Relaxed structures from a DFT study of NH2NH adsorbed on Rh(111) precovered with 11.9 F per nm²

They can include metastable forms and reference structures, such as a clean host or a free molecule. Learned potentials proposed many of the starting structures, and made any amorphous part.

A slab (F12H3N2Rh64), relaxed in rev-vdW-DF2 with the first 32 atoms held:
81
Lattice="10.7803 0 0 -5.3901 9.336 0 0 0 22.5" pbc="T T F"
Rh 0 1.556 6
Rh 2.695 1.556 6
Rh 5.39 1.556 6
Rh 8.085 1.556 6
Rh -1.347 3.89 6
Rh 1.347 3.89 6
Rh 4.043 3.89 6
Rh 6.738 3.89 6
Rh -2.695 6.224 6
Rh 0 6.224 6
Rh 2.695 6.224 6
Rh 5.39 6.224 6
Rh -4.043 8.558 6
Rh -1.348 8.558 6
Rh 1.348 8.558 6
Rh 4.043 8.558 6
Rh 1.347 0.778 8.2
Rh 4.043 0.778 8.2
Rh 6.738 0.778 8.2
Rh 9.433 0.778 8.2
Rh 0 3.112 8.2
Rh 2.695 3.112 8.2
Rh 5.39 3.112 8.2
Rh 8.085 3.112 8.2
Rh -1.347 5.446 8.2
Rh 1.347 5.446 8.2
Rh 4.043 5.446 8.2
Rh 6.738 5.446 8.2
Rh -2.695 7.78 8.2
Rh 0 7.78 8.2
Rh 2.695 7.78 8.2
Rh 5.39 7.78 8.2
Rh 8.079 4.672 10.337
Rh 8.086 -0.001 10.414
Rh 1.355 2.338 10.4
Rh 4.033 2.335 10.39
Rh -1.334 2.353 10.373
Rh 6.723 2.354 10.377
Rh -0.001 4.674 10.404
Rh 2.694 4.657 10.403
Rh 5.387 4.671 10.414
Rh -4.033 6.994 10.364
Rh -1.364 6.994 10.358
Rh 1.335 6.988 10.393
Rh 4.054 6.987 10.398
Rh -5.37 9.324 10.405
Rh -2.698 9.332 10.4
Rh -0.017 9.323 10.398
Rh -0.002 1.565 12.536
Rh 5.399 1.552 12.527
Rh 8.086 1.565 12.497
Rh -1.328 3.868 12.511
Rh 1.342 3.895 12.55
Rh 6.71 3.857 12.53
Rh -2.701 6.22 12.5
Rh 0.024 6.212 12.527
Rh 2.693 6.217 12.53
Rh 5.353 6.209 12.54
Rh -4.02 8.607 12.54
Rh -1.362 8.592 12.523
Rh 1.377 8.597 12.55
Rh 4.012 8.606 12.545
Rh 4.032 3.89 12.554
Rh 2.694 1.587 12.667
F 7.994 2.914 14.109
F -1.322 5.401 14.079
F 6.614 5.395 14.091
F 0.096 7.801 14.079
F 5.311 7.833 14.079
F -2.688 8.225 14.195
F 2.699 9.084 14.179
F 2.694 6.331 14.427
F 5.445 1.418 14.507
F -0.213 1.468 14.518
F 1.15 3.942 14.463
F 4.125 3.87 14.478
N 2.925 1.613 14.594
H 3.969 1.599 14.86
H 1.034 1.667 15.248
N 2.083 1.668 15.521
H 2.424 1.734 16.488

A slab (F12H3N2Rh64), relaxed in rev-vdW-DF2 with the first 32 atoms held:
81
Lattice="10.7803 0 0 -5.3901 9.336 0 0 0 22.5" pbc="T T F"
Rh 0 1.556 6
Rh 2.695 1.556 6
Rh 5.39 1.556 6
Rh 8.085 1.556 6
Rh -1.347 3.89 6
Rh 1.347 3.89 6
Rh 4.043 3.89 6
Rh 6.738 3.89 6
Rh -2.695 6.224 6
Rh 0 6.224 6
Rh 2.695 6.224 6
Rh 5.39 6.224 6
Rh -4.043 8.558 6
Rh -1.348 8.558 6
Rh 1.348 8.558 6
Rh 4.043 8.558 6
Rh 1.347 0.778 8.2
Rh 4.043 0.778 8.2
Rh 6.738 0.778 8.2
Rh 9.433 0.778 8.2
Rh 0 3.112 8.2
Rh 2.695 3.112 8.2
Rh 5.39 3.112 8.2
Rh 8.085 3.112 8.2
Rh -1.347 5.446 8.2
Rh 1.347 5.446 8.2
Rh 4.043 5.446 8.2
Rh 6.738 5.446 8.2
Rh -2.695 7.78 8.2
Rh 0 7.78 8.2
Rh 2.695 7.78 8.2
Rh 5.39 7.78 8.2
Rh 8.077 4.672 10.339
Rh 2.697 0.001 10.396
Rh -1.351 2.346 10.396
Rh 1.352 2.342 10.4
Rh 4.038 2.334 10.39
Rh 6.73 2.349 10.397
Rh -0.009 4.671 10.411
Rh 2.69 4.653 10.403
Rh 5.388 4.665 10.412
Rh -4.033 6.995 10.361
Rh -1.367 6.997 10.359
Rh 1.332 6.995 10.398
Rh 4.051 6.976 10.378
Rh -5.358 9.334 10.38
Rh -0.023 9.328 10.396
Rh 2.698 9.332 10.413
Rh 8.107 1.501 12.549
Rh -0.002 1.56 12.536
Rh 5.399 1.552 12.527
Rh -1.332 3.87 12.52
Rh 1.339 3.895 12.549
Rh 6.698 3.873 12.536
Rh -2.708 6.229 12.499
Rh 0.026 6.221 12.524
Rh 2.691 6.219 12.533
Rh 5.344 6.221 12.532
Rh -4.029 8.61 12.531
Rh -1.376 8.597 12.533
Rh 1.398 8.566 12.549
Rh 4.064 8.555 12.489
Rh 4.03 3.89 12.554
Rh 2.691 1.589 12.669
F 8.05 3.028 14.074
F -1.307 5.436 14.072
F 6.606 5.419 14.09
F 0.073 7.827 14.074
F 5.209 7.872 14.114
F 7.826 0.154 14.183
F -2.72 8.225 14.198
F 2.678 6.419 14.428
F -0.22 1.468 14.52
F 5.421 1.467 14.507
F 4.105 3.897 14.479
F 1.151 3.952 14.462
N 2.912 1.621 14.596
H 3.959 1.621 14.859
H 1.02 1.658 15.249
N 2.07 1.668 15.523
H 2.41 1.74 16.489

A slab (F12H3N2Rh64), relaxed in rev-vdW-DF2 with the first 32 atoms held:
81
Lattice="10.7803 0 0 -5.3901 9.336 0 0 0 22.5" pbc="T T F"
Rh 0 1.556 6
Rh 2.695 1.556 6
Rh 5.39 1.556 6
Rh 8.085 1.556 6
Rh -1.347 3.89 6
Rh 1.347 3.89 6
Rh 4.043 3.89 6
Rh 6.738 3.89 6
Rh -2.695 6.224 6
Rh 0 6.224 6
Rh 2.695 6.224 6
Rh 5.39 6.224 6
Rh -4.043 8.558 6
Rh -1.348 8.558 6
Rh 1.348 8.558 6
Rh 4.043 8.558 6
Rh 1.347 0.778 8.2
Rh 4.043 0.778 8.2
Rh 6.738 0.778 8.2
Rh 9.433 0.778 8.2
Rh 0 3.112 8.2
Rh 2.695 3.112 8.2
Rh 5.39 3.112 8.2
Rh 8.085 3.112 8.2
Rh -1.347 5.446 8.2
Rh 1.347 5.446 8.2
Rh 4.043 5.446 8.2
Rh 6.738 5.446 8.2
Rh -2.695 7.78 8.2
Rh 0 7.78 8.2
Rh 2.695 7.78 8.2
Rh 5.39 7.78 8.2
Rh 8.077 4.672 10.339
Rh 2.697 0.001 10.397
Rh -1.35 2.347 10.396
Rh 1.352 2.342 10.4
Rh 4.039 2.334 10.39
Rh 6.731 2.349 10.396
Rh -0.009 4.671 10.411
Rh 2.69 4.653 10.403
Rh 5.389 4.665 10.412
Rh -4.032 6.995 10.361
Rh -1.366 6.997 10.359
Rh 1.332 6.995 10.398
Rh 4.051 6.976 10.377
Rh -5.357 9.335 10.381
Rh -0.023 9.328 10.396
Rh 2.698 9.332 10.412
Rh 8.108 1.501 12.549
Rh -0.001 1.561 12.537
Rh 5.399 1.552 12.527
Rh -1.331 3.869 12.52
Rh 1.34 3.896 12.549
Rh 6.699 3.873 12.536
Rh -2.708 6.229 12.499
Rh 0.026 6.221 12.524
Rh 2.692 6.219 12.533
Rh 5.344 6.221 12.531
Rh -4.028 8.61 12.533
Rh -1.375 8.597 12.533
Rh 1.399 8.566 12.549
Rh 4.065 8.555 12.488
Rh 4.031 3.89 12.554
Rh 2.692 1.589 12.67
F 8.05 3.027 14.074
F -1.309 5.436 14.072
F 6.606 5.422 14.09
F 0.075 7.824 14.075
F 5.217 7.884 14.113
F 7.827 0.153 14.183
F -2.717 8.229 14.199
F 2.683 6.421 14.428
F -0.218 1.472 14.52
F 5.424 1.469 14.506
F 4.107 3.898 14.479
F 1.152 3.958 14.462
N 2.914 1.626 14.596
H 3.961 1.629 14.859
H 1.022 1.664 15.249
N 2.072 1.676 15.523
H 2.413 1.755 16.488

A slab (F12H3N2Rh64), relaxed in rev-vdW-DF2 with the first 32 atoms held:
81
Lattice="10.7803 0 0 -5.3901 9.336 0 0 0 22.5" pbc="T T F"
Rh 0 1.556 6
Rh 2.695 1.556 6
Rh 5.39 1.556 6
Rh 8.085 1.556 6
Rh -1.347 3.89 6
Rh 1.347 3.89 6
Rh 4.043 3.89 6
Rh 6.738 3.89 6
Rh -2.695 6.224 6
Rh 0 6.224 6
Rh 2.695 6.224 6
Rh 5.39 6.224 6
Rh -4.043 8.558 6
Rh -1.348 8.558 6
Rh 1.348 8.558 6
Rh 4.043 8.558 6
Rh 1.347 0.778 8.2
Rh 4.043 0.778 8.2
Rh 6.738 0.778 8.2
Rh 9.433 0.778 8.2
Rh 0 3.112 8.2
Rh 2.695 3.112 8.2
Rh 5.39 3.112 8.2
Rh 8.085 3.112 8.2
Rh -1.347 5.446 8.2
Rh 1.347 5.446 8.2
Rh 4.043 5.446 8.2
Rh 6.738 5.446 8.2
Rh -2.695 7.78 8.2
Rh 0 7.78 8.2
Rh 2.695 7.78 8.2
Rh 5.39 7.78 8.2
Rh 6.745 2.333 10.33
Rh 0.011 0.002 10.417
Rh 2.713 0.017 10.424
Rh 5.412 0.014 10.407
Rh -1.354 2.357 10.367
Rh 1.381 2.35 10.4
Rh 4.056 2.369 10.368
Rh -2.66 4.685 10.397
Rh 0.027 4.685 10.401
Rh 2.721 4.685 10.395
Rh 5.399 4.687 10.352
Rh -4.002 6.997 10.401
Rh -1.308 7.025 10.411
Rh 1.383 6.993 10.38
Rh 4.066 7.002 10.38
Rh 2.706 9.319 10.397
Rh 8.05 1.539 12.53
Rh -0.058 1.583 12.497
Rh 5.41 1.594 12.54
Rh 1.312 3.86 12.548
Rh 6.746 3.88 12.489
Rh 2.731 6.179 12.534
Rh 5.422 6.224 12.515
Rh -1.357 8.59 12.517
Rh 1.355 8.618 12.528
Rh 2.626 1.551 12.583
Rh -1.421 3.827 12.571
Rh -2.7 6.126 12.586
Rh 0.007 6.196 12.555
Rh -4.097 8.593 12.572
Rh 4.075 8.604 12.567
Rh 4.07 3.873 12.693
N 5.069 2.826 14.127
F -2.89 7.615 14.064
F 0.008 7.808 14.075
F 2.719 7.829 14.067
F 3.624 0.586 14.203
F -0.577 2.634 14.185
F 2.078 2.656 14.231
F 0.663 5.141 14.171
F 3.295 5.055 14.227
F 5.386 8.873 14.217
F -2.112 5.036 14.265
F 7.815 1.463 14.487
N 6.231 3.55 14.481
F 5.62 6.136 14.452
H 4.479 2.489 14.909
H 6.945 2.919 14.916
H 6.029 4.473 14.931
